Relaxed point defects in Ba3CuZrScO7 (P4/nmm)

Each is one defect in a periodic cell, named by the atoms that it adds and removes. Nearby atoms may have rearranged, and its site needn't be the most stable one. Unless it was free, the lattice is the bulk crystal's, which may come from another functional.

O in place of one Cu atom (Ba24Cu7O57Sc8Zr8, charge -1), loosely relaxed in r2SCAN:
104
Lattice="11.8009 0 0 0 11.8009 0 0 0 12.1531" pbc="T T T"
Cu 7.381 1.46 0.009
Cu 1.489 7.371 0.009
Cu 7.382 7.367 0.005
Cu 4.429 10.322 0.014
O 7.391 1.454 1.794
O 4.413 4.385 1.772
O 10.363 4.389 1.755
O 1.495 7.359 1.794
O 7.383 7.367 1.793
O 10.366 10.34 1.772
O 4.402 10.35 1.793
O 1.59 1.357 1.998
Ba 4.36 1.449 2.123
Ba 10.473 1.468 2.055
Ba 1.482 4.277 2.055
Ba 7.391 4.396 2.112
Ba 4.424 7.368 2.126
Ba 10.354 7.359 2.113
Ba 7.383 10.326 2.125
Ba 1.501 10.39 2.119
O 5.917 2.936 3.921
O 8.863 2.936 3.906
O 0.015 5.888 3.908
O 2.957 5.891 3.918
O 5.918 5.895 3.908
O 8.855 5.895 3.92
O 0.014 8.834 3.92
O 2.959 8.831 3.931
O 5.914 8.837 3.924
O 8.856 8.833 3.907
O 5.921 11.791 3.932
O 8.859 11.793 3.918
Zr 1.497 1.453 4.018
Zr 7.397 1.467 4.01
O 0.012 2.937 3.952
O 2.971 2.946 4.012
Sc 4.432 4.414 3.99
Sc 10.342 4.41 3.98
Zr 1.484 7.354 4.01
Zr 7.383 7.368 4.024
Sc 4.435 10.316 4.019
Sc 10.336 10.319 3.991
O 0.005 11.78 4.016
O 2.979 11.771 4.07
O 1.479 1.474 6.134
Ba 4.437 1.475 6.085
O 7.385 1.475 6.063
Ba 10.344 1.468 6.064
Ba 1.483 4.405 6.063
O 4.463 4.436 6.087
Ba 7.382 4.409 6.078
O 10.337 4.412 6.078
O 1.476 7.366 6.062
Ba 4.419 7.366 6.079
O 7.369 7.384 6.063
Ba 10.342 7.369 6.078
Ba 1.475 10.313 6.087
O 4.443 10.306 6.12
Ba 7.384 10.331 6.08
O 10.311 10.285 6.087
Sc 1.47 1.48 8.15
Zr 4.429 4.426 8.124
Zr 10.328 4.423 8.124
Zr 10.324 10.321 8.125
O 5.883 0.004 8.244
Sc 7.384 1.471 8.168
O 2.966 2.958 8.239
O 5.9 2.953 8.23
O 8.856 2.951 8.218
O 2.989 5.924 8.194
O 5.906 5.896 8.237
O 8.853 5.898 8.17
O 11.8 5.896 8.218
Sc 1.479 7.369 8.167
Sc 7.38 7.37 8.161
O 8.854 8.844 8.239
O 2.947 8.868 8.245
O 5.897 8.854 8.244
O 11.798 8.851 8.231
Zr 4.425 10.326 8.152
O 8.827 11.761 8.194
O 11.792 11.784 8.236
O 2.946 0.003 8.346
O 11.796 2.955 8.271
Ba 7.391 4.423 10.03
Ba 4.423 7.369 10.042
Ba 10.328 7.36 10.029
Ba 7.382 10.329 10.041
Ba 4.435 1.488 10.068
Ba 10.35 1.484 10.081
Ba 1.467 4.402 10.08
Ba 1.462 10.315 10.07
O 10.229 4.521 10.332
O 1.489 1.453 10.45
O 7.363 1.465 10.382
O 4.44 4.431 10.359
O 1.483 7.385 10.382
O 7.388 7.36 10.379
O 4.457 10.295 10.381
O 10.321 10.311 10.36
O 0.658 2.293 11.4
Cu 4.443 4.421 12.148
Cu 10.296 4.454 12.124
Cu 10.329 10.308 12.148

O in place of one Cu atom (Ba24Cu7O57Sc8Zr8, charge -3), loosely relaxed in r2SCAN:
104
Lattice="11.8009 0 0 0 11.8009 0 0 0 12.1531" pbc="T T T"
Cu 7.392 1.486 0.008
Cu 1.484 7.395 0.008
Cu 7.383 7.382 0.019
Cu 10.243 10.245 0.013
O 11.679 11.696 0.018
O 7.431 1.5 1.795
O 4.398 4.397 1.771
O 10.328 4.404 1.771
O 1.501 7.412 1.795
O 7.408 7.407 1.811
O 4.403 10.334 1.773
O 10.135 10.134 1.868
Ba 1.359 10.522 1.94
Ba 10.496 1.37 1.954
O 1.688 1.664 1.983
Ba 4.375 1.499 2.137
Ba 1.499 4.373 2.13
Ba 7.402 4.417 2.135
Ba 4.416 7.402 2.131
Ba 10.316 7.423 2.126
Ba 7.423 10.315 2.126
O 5.913 5.915 3.848
O 0.009 0.01 3.851
O 5.919 0.014 3.901
O 8.858 0.013 3.943
O 5.919 2.957 3.915
O 0.015 5.916 3.901
O 2.956 5.917 3.915
O 8.848 5.911 3.919
O 5.913 8.848 3.919
O 0.012 8.858 3.942
O 2.974 0.006 4.002
Zr 1.498 1.498 4.01
Zr 7.406 1.477 4.017
O 0.008 2.974 3.983
O 8.832 2.984 3.982
Sc 4.445 4.446 4.006
Sc 10.342 4.424 3.984
Zr 1.476 7.408 4.011
O 2.99 8.826 3.983
Sc 4.422 10.341 3.983
Sc 10.327 10.326 3.992
O 2.988 2.991 4.125
Zr 7.373 7.373 4.051
O 8.837 8.836 4.078
O 1.411 1.414 6.082
Ba 4.436 1.475 6.075
O 7.36 1.46 6.069
Ba 10.368 1.48 6.089
Ba 1.474 4.437 6.076
Ba 7.415 4.409 6.078
O 10.337 4.498 6.089
O 4.557 4.559 6.081
O 7.295 7.295 6.082
O 1.46 7.359 6.067
Ba 4.409 7.415 6.08
Ba 10.351 7.386 6.088
O 4.501 10.334 6.09
Ba 7.386 10.349 6.09
Ba 1.478 10.367 6.083
O 10.393 10.395 6.094
O 3.001 3.002 8.045
Zr 10.344 4.424 8.138
Zr 4.452 4.453 8.105
O 8.847 8.848 8.096
Zr 4.426 10.342 8.137
O 2.982 -0.001 8.173
O 8.859 0.003 8.222
Sc 1.504 1.504 8.179
Sc 7.404 1.479 8.198
O -0.001 2.983 8.17
O 5.911 2.974 8.236
O 8.832 3.003 8.175
O 2.973 5.913 8.238
Sc 1.478 7.405 8.192
Sc 7.379 7.378 8.171
O 2.997 8.837 8.174
O 0.001 8.86 8.217
Zr 10.331 10.333 8.153
O -0.001 -0.001 8.312
O 5.908 0.004 8.261
O 0.005 5.91 8.261
O 5.914 5.911 8.318
O 8.864 5.909 8.253
O 5.909 8.861 8.256
Ba 4.353 1.508 10.027
Ba 1.506 4.354 10.026
Ba 7.4 4.413 10.037
Ba 4.412 7.402 10.029
Ba 10.327 7.418 10.049
Ba 7.418 10.325 10.047
Ba 10.566 1.389 10.23
O 1.67 1.678 10.196
Ba 1.388 10.55 10.221
O 10.156 10.153 10.294
O 7.404 1.507 10.386
O 4.399 4.4 10.359
O 10.337 4.4 10.364
O 1.504 7.427 10.385
O 7.407 7.405 10.39
O 4.394 10.336 10.366
Cu 4.428 4.427 12.147
Cu 10.33 4.436 12.149
Cu 4.431 10.331 12.151

O in place of one Cu atom (Ba24Cu7O57Sc8Zr8, charge -2, atomic moments summing to 0.9 μB), relaxed in r2SCAN:
104
Lattice="11.8009 0 0 0 11.8009 0 0 0 12.1531" pbc="T T T"
Cu 7.391 1.481 0.01
Cu 1.479 7.392 0.01
Cu 7.389 7.389 0.017
Cu 10.333 10.334 0.002
O 11.658 11.658 0.017
O 7.419 1.495 1.797
O 4.402 4.403 1.775
O 10.335 4.412 1.774
O 1.494 7.41 1.797
O 7.409 7.409 1.805
O 10.125 10.126 1.797
O 4.41 10.339 1.774
Ba 10.472 1.43 2.01
O 1.651 1.644 1.973
Ba 1.429 10.477 2.008
Ba 4.373 1.503 2.125
Ba 1.503 4.373 2.126
Ba 7.396 4.417 2.129
Ba 4.416 7.396 2.128
Ba 10.33 7.381 2.135
Ba 7.382 10.33 2.134
O 0.002 0.003 3.847
O 5.919 0.014 3.912
O 8.861 0.01 3.927
O 5.921 2.959 3.923
O 0.013 5.919 3.913
O 2.958 5.921 3.924
O 5.917 5.918 3.861
O 8.851 5.914 3.921
O 0.01 8.861 3.926
O 5.915 8.852 3.92
O 2.97 0.002 3.994
Zr 1.497 1.498 4.011
Zr 7.404 1.481 4.02
O 0.002 2.97 3.989
O 8.84 2.977 3.964
Sc 4.446 4.446 4.009
Sc 10.34 4.426 3.993
Zr 1.48 7.404 4.019
Zr 7.377 7.378 4.048
O 2.978 8.839 3.963
O 8.844 8.844 4.035
Sc 4.425 10.341 3.992
Sc 10.326 10.327 3.998
O 2.986 2.986 4.108
O 1.408 1.41 6.083
Ba 4.432 1.483 6.08
O 7.373 1.464 6.071
Ba 10.367 1.49 6.086
Ba 1.482 4.433 6.08
Ba 7.409 4.416 6.084
O 4.548 4.549 6.084
O 10.327 4.49 6.089
O 7.318 7.32 6.081
O 1.464 7.374 6.07
Ba 4.416 7.41 6.083
Ba 10.347 7.378 6.087
O 4.491 10.326 6.089
Ba 7.378 10.347 6.086
Ba 1.488 10.367 6.084
O 10.38 10.382 6.087
O 2.996 2.998 8.067
Zr 10.34 4.426 8.132
Zr 4.452 4.453 8.11
O 8.852 8.854 8.13
Zr 4.426 10.34 8.131
Zr 10.328 10.329 8.131
O 5.91 0.001 8.249
O 8.865 0.002 8.232
Sc 1.501 1.501 8.182
Sc 7.4 1.481 8.194
O 5.913 2.973 8.234
O 8.844 2.989 8.198
O 11.796 2.979 8.174
O 2.973 5.915 8.235
Sc 1.48 7.4 8.191
Sc 7.38 7.38 8.174
O 2.987 8.847 8.197
O 0.001 8.865 8.231
O 2.979 11.797 8.175
O 0.002 5.91 8.25
O 5.915 5.915 8.31
O 8.864 5.911 8.251
O 5.909 8.863 8.253
O 11.792 11.792 8.31
Ba 4.349 1.507 10.038
Ba 1.506 4.351 10.037
Ba 7.397 4.411 10.038
Ba 4.41 7.398 10.038
Ba 10.339 7.387 10.033
Ba 7.386 10.339 10.033
Ba 10.518 1.435 10.164
O 1.636 1.643 10.21
Ba 1.435 10.511 10.161
O 10.152 10.153 10.338
O 7.402 1.499 10.387
O 4.404 4.404 10.361
O 10.344 4.408 10.364
O 1.498 7.413 10.386
O 7.417 7.416 10.393
O 4.407 10.343 10.364
Cu 4.431 4.431 12.149
Cu 10.334 4.44 12.151
Cu 4.439 10.335 12.151

O in place of one Sc atom (Ba24Cu8O57Sc7Zr8, charge +1), loosely relaxed in r2SCAN:
104
Lattice="11.8009 0 0 0 11.8009 0 0 0 12.1531" pbc="T T T"
Cu 1.471 1.466 0.159
O 10.384 10.376 1.746
O 7.368 1.474 1.78
O 4.364 4.363 1.763
O 10.374 4.372 1.764
O 1.475 7.368 1.78
O 7.374 7.369 1.77
O 4.369 10.374 1.765
O 1.48 1.477 1.936
Ba 4.468 1.473 2.131
Ba 10.273 1.469 2.125
Ba 7.365 4.421 2.12
Ba 1.475 4.465 2.13
Ba 4.422 7.365 2.116
Ba 10.326 7.38 2.106
Ba 1.472 10.274 2.127
Ba 7.38 10.326 2.102
O 5.909 0 3.906
O 8.84 0.003 3.91
Zr 1.469 1.467 3.925
O 5.9 2.94 3.917
O 8.84 2.941 3.909
O 0.002 5.907 3.907
O 2.941 5.901 3.915
O 5.901 5.903 3.884
O 8.846 5.906 3.878
O 0.005 8.84 3.913
O 2.943 8.838 3.909
O 5.908 8.846 3.874
O 8.844 8.846 3.877
O 0.013 0.012 4.049
Zr 7.368 1.474 4.046
Sc 4.421 4.421 4.007
Sc 10.319 4.427 3.997
Zr 1.474 7.368 4.045
Zr 7.373 7.372 4.019
Sc 4.428 10.318 3.999
Sc 10.325 10.323 3.996
O 2.931 0.012 4.055
O 0.012 2.93 4.05
O 2.925 2.925 4.082
Ba 4.44 1.461 6.134
O 7.373 1.471 6.071
Ba 10.272 1.497 6.107
Ba 1.463 4.441 6.135
Ba 7.359 4.43 6.07
O 4.492 4.491 6.066
O 10.256 4.491 6.061
O 1.474 7.371 6.07
Ba 4.428 7.358 6.072
O 7.378 7.381 6.056
Ba 10.325 7.377 6.068
Ba 1.5 10.272 6.107
O 4.497 10.253 6.062
Ba 7.378 10.324 6.07
O 10.265 10.267 6.06
O 1.423 1.44 6.248
O 1.389 1.382 7.54
O 11.799 11.795 8.031
O 2.99 2.986 8.064
Zr 4.432 4.431 8.107
Zr 10.283 4.466 8.096
Zr 4.467 10.281 8.099
Zr 10.307 10.306 8.096
O 8.882 0.01 8.208
Sc 7.373 1.476 8.201
O 5.891 2.951 8.213
O 8.816 2.987 8.207
O 11.698 3.042 8.18
O 2.951 5.89 8.216
O 5.901 5.901 8.233
O 11.767 5.931 8.212
Sc 1.477 7.372 8.2
Sc 7.374 7.372 8.171
O 2.988 8.815 8.209
O 0.01 8.879 8.203
O 8.867 8.868 8.23
O 3.04 11.699 8.165
O 5.931 11.766 8.215
O 8.834 5.928 8.267
O 5.927 8.834 8.273
Ba 4.22 1.46 9.918
Ba 10.506 1.502 9.934
Ba 1.462 4.217 9.917
Ba 1.505 10.505 9.933
Ba 7.366 4.39 10.043
Ba 4.393 7.364 10.044
Ba 10.367 7.378 10.04
Ba 7.38 10.369 10.04
O 4.405 4.401 10.347
O 10.394 10.383 10.319
O 7.386 1.471 10.382
O 10.312 4.437 10.367
O 1.468 7.386 10.38
O 7.388 7.391 10.382
O 4.431 10.316 10.367
O 1.467 1.462 10.588
Cu 7.376 1.472 12.147
Cu 4.386 4.389 12.134
Cu 10.344 4.405 12.143
Cu 1.473 7.376 12.146
Cu 7.379 7.381 12.146
Cu 4.4 10.344 12.143
Cu 10.392 10.376 12.113

O in place of one Sc atom (Ba24Cu8O57Sc7Zr8, charge -1), loosely relaxed in r2SCAN:
104
Lattice="11.8009 0 0 0 11.8009 0 0 0 12.1531" pbc="T T T"
Cu 4.411 4.419 0.013
Cu 7.384 7.381 0.002
Cu 4.426 10.319 0.025
Cu 1.467 1.457 0.18
O 10.278 10.301 1.685
O 7.349 1.48 1.784
O 4.344 4.354 1.796
O 10.336 4.379 1.774
O 1.481 7.351 1.783
O 7.334 7.366 1.787
O 4.326 10.389 1.807
O 1.566 1.509 1.955
Ba 10.263 1.48 2.101
Ba 1.467 4.428 2.142
Ba 7.35 4.423 2.114
Ba 4.413 7.358 2.124
Ba 10.319 7.375 2.094
Ba 1.473 10.268 2.106
Ba 7.367 10.323 2.104
Ba 4.42 1.472 2.152
O 11.786 11.778 3.829
O 8.83 0.005 3.902
O 5.885 2.944 3.916
O 8.817 2.945 3.916
O 2.945 5.897 3.917
O 5.895 5.898 3.895
O 8.839 5.909 3.88
O 11.788 5.903 3.894
O 0 8.834 3.895
O 2.934 8.833 3.93
O 5.896 8.846 3.899
O 8.837 8.842 3.872
O 5.895 11.792 3.9
Zr 1.436 1.444 3.977
Zr 7.332 1.472 4.041
O 11.78 2.924 3.965
Sc 4.407 4.411 4.029
Sc 10.314 4.428 3.977
Zr 1.467 7.335 4.043
Zr 7.365 7.371 4.018
Sc 4.419 10.322 4.003
Sc 10.316 10.321 3.964
O 2.909 2.918 4.123
O 2.909 11.797 4.084
O 10.277 4.491 6.048
O 10.308 10.291 6.032
O 1.09 1.464 6.12
O 7.335 1.466 6.064
Ba 10.198 1.558 6.069
Ba 7.352 4.43 6.1
O 4.504 4.502 6.084
Ba 4.429 7.349 6.101
O 1.465 7.373 6.065
O 7.39 7.383 6.051
Ba 10.335 7.354 6.056
Ba 1.515 10.224 6.056
O 4.481 10.294 6.074
Ba 7.362 10.336 6.062
Ba 4.338 1.465 6.217
Ba 1.459 4.315 6.205
O 1.255 0.777 7.416
O 11.792 0.198 7.894
Zr 4.442 4.436 8.139
Zr 10.304 4.47 8.104
Zr 4.498 10.276 8.124
Zr 10.307 10.297 8.067
O 8.95 0.05 8.177
Sc 7.378 1.485 8.205
O 3.052 3.022 8.154
O 5.918 2.957 8.232
O 8.812 3.011 8.179
O 11.712 3.101 8.222
O 2.957 5.907 8.231
O 8.859 5.971 8.244
O 11.759 5.986 8.219
Sc 1.492 7.376 8.203
Sc 7.393 7.373 8.178
O 3.024 8.805 8.187
O 8.917 8.888 8.205
O 0.08 8.972 8.179
O 5.999 11.747 8.229
O 5.938 5.931 8.255
O 5.999 8.848 8.251
O 3.172 11.693 8.374
Ba 10.501 1.553 9.939
Ba 1.48 4.187 9.936
Ba 4.261 1.488 9.98
Ba 7.387 4.425 10.036
Ba 4.432 7.367 10.048
Ba 10.377 7.375 10.044
Ba 1.546 10.481 9.964
Ba 7.397 10.36 10.052
O 10.473 10.469 10.256
O 7.441 1.476 10.369
O 4.455 4.452 10.378
O 10.273 4.484 10.365
O 7.462 7.428 10.387
O 1.47 7.466 10.369
O 4.552 10.197 10.404
O 1.413 1.431 10.604
Cu 7.379 1.478 12.143
Cu 10.316 4.431 12.147
Cu 1.469 7.38 12.142
Cu 10.382 10.4 12.058

O in place of one Sc atom (Ba24Cu8O57Sc7Zr8, charge -3), loosely relaxed in r2SCAN:
104
Lattice="11.8009 0 0 0 11.8009 0 0 0 12.1531" pbc="T T T"
Cu 7.378 1.468 0.007
Cu 10.311 4.423 0.006
Cu 1.47 7.376 0.008
Cu 7.376 7.374 0.029
Cu 4.423 10.311 0.004
Cu 10.271 10.272 0
Cu 1.464 1.465 0.184
O 7.373 1.464 1.8
O 10.354 4.398 1.787
O 4.538 4.536 1.765
O 1.466 7.371 1.801
O 7.373 7.371 1.814
O 4.4 10.346 1.785
O 10.271 10.269 1.776
O 1.401 1.406 1.937
Ba 4.445 1.456 2.126
Ba 10.325 1.461 2.143
Ba 1.457 4.446 2.123
Ba 7.369 4.423 2.132
Ba 4.423 7.366 2.137
Ba 10.321 7.381 2.138
Ba 1.463 10.325 2.146
Ba 7.385 10.321 2.138
O 2.974 2.976 3.661
O 11.771 11.769 3.844
O 5.917 2.943 3.921
O 8.841 2.944 3.927
O 2.944 5.915 3.925
O 5.907 5.902 3.949
O 8.84 5.904 3.901
O 11.799 5.908 3.933
O 2.942 8.844 3.929
O 5.903 8.838 3.902
O 8.837 8.837 3.93
O 11.791 8.826 3.923
O 5.913 11.795 3.931
O 8.831 11.792 3.926
Zr 1.484 1.481 4.042
O 11.795 2.95 3.996
Sc 4.404 4.403 3.985
Sc 10.323 4.421 4.013
Zr 7.371 7.37 4.045
Sc 4.422 10.323 4.011
Sc 10.333 10.332 4.007
O 2.958 11.799 3.987
Zr 7.38 1.47 4.063
Zr 1.472 7.378 4.061
O 2.057 2.07 5.946
O 1.044 1.023 6.051
O 7.381 1.471 6.081
O 4.418 4.414 6.054
Ba 7.36 4.415 6.11
O 10.243 4.5 6.077
O 1.469 7.382 6.081
Ba 4.416 7.357 6.107
O 7.38 7.379 6.072
Ba 10.32 7.383 6.113
O 4.5 10.243 6.076
Ba 7.385 10.321 6.112
O 10.29 10.286 6.074
Ba 4.491 1.407 6.203
Ba 10.319 1.504 6.208
Ba 1.408 4.501 6.207
Ba 1.505 10.303 6.199
Zr 4.423 4.423 8.109
Zr 10.297 4.44 8.139
Zr 4.442 10.296 8.137
Zr 10.308 10.308 8.13
Sc 7.378 1.47 8.239
O 5.925 2.966 8.201
O 8.824 2.967 8.223
O 11.701 3.051 8.188
O 2.966 5.925 8.2
O 5.912 5.913 8.213
O 11.764 5.932 8.222
Sc 1.47 7.378 8.242
Sc 7.369 7.368 8.189
O 2.968 8.822 8.221
O 8.825 8.823 8.244
O 11.775 8.822 8.222
O 3.052 11.699 8.189
O 5.93 11.767 8.221
O 8.818 11.772 8.218
O 3.056 3.05 8.345
O 8.821 5.919 8.266
O 5.921 8.82 8.263
O 11.687 11.693 8.296
Ba 4.203 1.468 9.941
Ba 10.553 1.477 9.932
Ba 1.47 4.201 9.933
Ba 1.476 10.557 9.932
Ba 7.355 4.41 10.036
Ba 4.411 7.355 10.038
Ba 10.329 7.376 10.049
Ba 7.376 10.329 10.048
O 7.372 1.474 10.387
O 4.519 4.519 10.368
O 10.277 4.457 10.376
O 1.478 7.369 10.387
O 7.365 7.365 10.411
O 10.239 10.242 10.375
O 4.457 10.279 10.374
O 1.485 1.484 10.608
Cu 4.504 4.504 12.146

O in place of one Sc atom (Ba24Cu8O57Sc7Zr8, charge -4, atomic moments summing to 0.9 μB), relaxed in r2SCAN:
104
Lattice="11.8009 0 0 0 11.8009 0 0 0 12.1531" pbc="T T T"
O 0.027 2.92 0.009
Cu 1.457 1.49 0.068
O 7.398 1.462 1.747
O 4.426 4.428 1.729
O 1.487 7.347 1.748
O 4.411 10.341 1.731
O 10.325 10.323 1.729
O 1.635 1.309 1.845
O 10.186 4.561 1.76
O 7.406 7.344 1.768
Ba 10.366 1.521 2.016
Ba 1.427 4.384 2.014
Ba 4.443 1.452 2.102
Ba 7.403 4.416 2.086
Ba 10.335 7.345 2.085
Ba 4.418 7.353 2.084
Ba 1.497 10.307 2.101
Ba 7.395 10.331 2.084
O 0.002 2.946 3.781
O 5.916 8.832 3.815
O 2.968 2.95 3.869
O 5.928 2.944 3.865
O 8.846 2.944 3.868
O 0.005 5.904 3.867
O 2.982 5.922 3.89
O 5.916 5.9 3.864
O 0.006 8.822 3.865
O 2.966 8.819 3.863
O 8.85 8.834 3.862
O 0 11.78 3.874
O 5.932 11.782 3.863
O 8.829 11.768 3.888
Zr 1.488 1.461 3.962
Zr 7.397 1.467 4.03
Sc 4.425 4.411 3.952
Sc 10.332 4.418 3.954
O 8.844 5.907 3.959
Zr 1.482 7.352 4.031
Zr 7.378 7.372 4.005
Sc 4.442 10.308 3.964
Sc 10.339 10.325 3.952
O 2.982 11.767 3.974
O 1.45 1.499 5.904
O 7.383 1.474 6.035
O 4.488 4.442 6.025
O 10.348 4.403 6.022
O 1.475 7.366 6.036
O 7.327 7.425 6.024
O 4.542 10.208 6.02
O 10.307 10.26 6.024
Ba 4.252 1.466 6.148
Ba 7.388 4.388 6.058
Ba 4.404 7.34 6.053
Ba 10.362 7.363 6.057
Ba 7.409 10.346 6.051
Ba 10.527 1.464 6.18
Ba 1.485 4.222 6.178
Ba 1.482 10.497 6.154
O 3.06 3.022 8.149
Zr 4.453 4.424 8.087
Zr 10.318 4.432 8.091
O 8.834 5.912 8.102
Sc 7.384 7.366 8.13
Zr 4.471 10.278 8.062
Zr 10.327 10.297 8.086
O 3.072 11.677 8.084
O 11.723 11.694 8.148
Sc 7.399 1.464 8.154
O 5.943 2.962 8.172
O 8.845 2.955 8.166
O 11.723 3.03 8.2
O 2.992 5.912 8.156
O 5.931 5.909 8.205
O 11.791 5.908 8.169
Sc 1.485 7.352 8.154
O 2.999 8.801 8.163
O 8.847 8.813 8.206
O 11.789 8.808 8.171
O 5.944 11.756 8.165
O 8.832 11.75 8.153
O 5.942 8.814 8.266
Ba 4.236 1.434 9.872
Ba 1.515 10.51 9.865
Ba 10.628 1.487 9.964
Ba 1.464 4.117 9.967
Ba 7.407 4.396 9.992
Ba 10.354 7.343 9.995
Ba 4.411 7.353 9.991
Ba 7.397 10.339 9.994
O 7.387 1.452 10.33
O 4.468 4.445 10.317
O 10.205 4.542 10.282
O 1.496 7.368 10.33
O 4.459 10.29 10.315
O 10.302 10.282 10.317
O 7.424 7.325 10.366
O 1.646 1.301 10.478
Cu 7.381 1.469 12.106
Cu 4.439 4.425 12.102
Cu 10.385 4.359 12.102
Cu 1.48 7.368 12.107
Cu 7.39 7.359 12.136
Cu 4.437 10.314 12.101
Cu 10.326 10.31 12.102

O in place of one Zr atom (Ba24Cu8O57Sc8Zr7, charge -2), loosely relaxed in r2SCAN:
104
Lattice="11.8009 0 0 0 11.8009 0 0 0 12.1531" pbc="T T T"
Cu 7.356 1.477 0.014
Cu 10.334 4.405 0.005
Cu 1.473 7.374 0.019
Cu 7.413 7.381 0.009
Cu 10.334 10.337 0.012
O 1.814 1.457 1.511
O 7.404 1.473 1.802
O 10.355 4.32 1.787
O 4.471 4.489 1.767
O 1.464 7.373 1.803
O 7.438 7.374 1.794
O 4.469 10.254 1.768
O 10.371 10.421 1.794
Ba 10.215 1.47 2.063
Ba 7.326 4.403 2.108
Ba 4.418 7.373 2.116
Ba 10.4 7.376 2.092
Ba 7.326 10.343 2.111
Ba 1.57 4.164 2.204
Ba 1.568 10.574 2.211
Ba 4.28 1.468 2.266
O 0.552 1.454 3.607
O 8.816 2.959 3.906
O 0.048 5.81 3.901
O 5.988 5.904 3.924
O 8.917 5.911 3.885
O 3.005 5.967 3.925
O 2.991 8.785 3.926
O 5.973 8.823 3.919
O 8.898 8.846 3.887
O 0.027 8.905 3.914
O 8.827 11.795 3.906
O 5.939 2.967 3.957
O 3.021 3.089 3.968
Sc 4.437 4.448 4.003
Sc 10.267 4.439 3.963
Zr 1.496 7.37 4.007
Zr 7.399 7.371 4.028
Sc 4.438 10.294 4.008
Sc 10.269 10.306 3.965
O 3.03 11.658 3.975
O 5.949 11.764 3.953
O 11.689 0.222 4.101
Zr 7.345 1.47 4.069
O 11.676 2.692 4.073
Ba 4.099 1.477 5.899
Ba 1.497 4.17 5.962
Ba 1.497 10.564 5.968
O 7.424 1.473 6.09
Ba 10.37 1.469 6.147
Ba 7.347 4.403 6.088
O 10.326 4.408 6.055
O 4.471 4.481 6.104
O 1.452 7.365 6.051
Ba 4.389 7.374 6.072
O 7.427 7.377 6.063
Ba 10.373 7.376 6.076
O 4.47 10.269 6.107
Ba 7.348 10.348 6.089
O 10.321 10.336 6.062
O 1.462 1.467 6.249
Zr 4.419 4.42 8.124
Zr 10.323 4.435 8.102
Sc 1.478 7.373 8.113
Zr 4.423 10.325 8.127
Zr 10.325 10.314 8.108
Sc 1.455 1.472 8.171
Sc 7.353 1.472 8.158
O 8.848 2.961 8.247
O 11.756 2.982 8.227
O 2.961 5.908 8.24
O 5.903 5.901 8.241
O 8.85 5.897 8.211
O 11.774 5.914 8.234
Sc 7.376 7.373 8.156
O 2.964 8.838 8.24
O 5.909 8.849 8.24
O 8.854 8.847 8.219
O 11.777 8.836 8.228
O 8.845 11.782 8.244
O 11.757 11.766 8.245
O 2.964 2.973 8.263
O 5.917 2.975 8.252
O 2.959 11.768 8.271
O 5.912 11.774 8.259
Ba 4.425 1.475 10.011
Ba 10.319 1.469 10.03
Ba 1.461 4.438 10.014
Ba 7.379 4.437 10.03
Ba 4.421 7.371 10.027
Ba 10.33 7.372 10.025
Ba 1.457 10.298 10.016
Ba 7.38 10.317 10.03
O 1.287 1.505 10.249
O 7.337 1.477 10.391
O 4.428 4.431 10.361
O 10.31 4.456 10.37
O 1.467 7.381 10.389
O 7.396 7.375 10.385
O 4.426 10.303 10.363
O 10.304 10.28 10.377
Cu 1.495 1.472 11.978
Cu 4.426 4.439 12.146
Cu 4.423 10.293 12.147
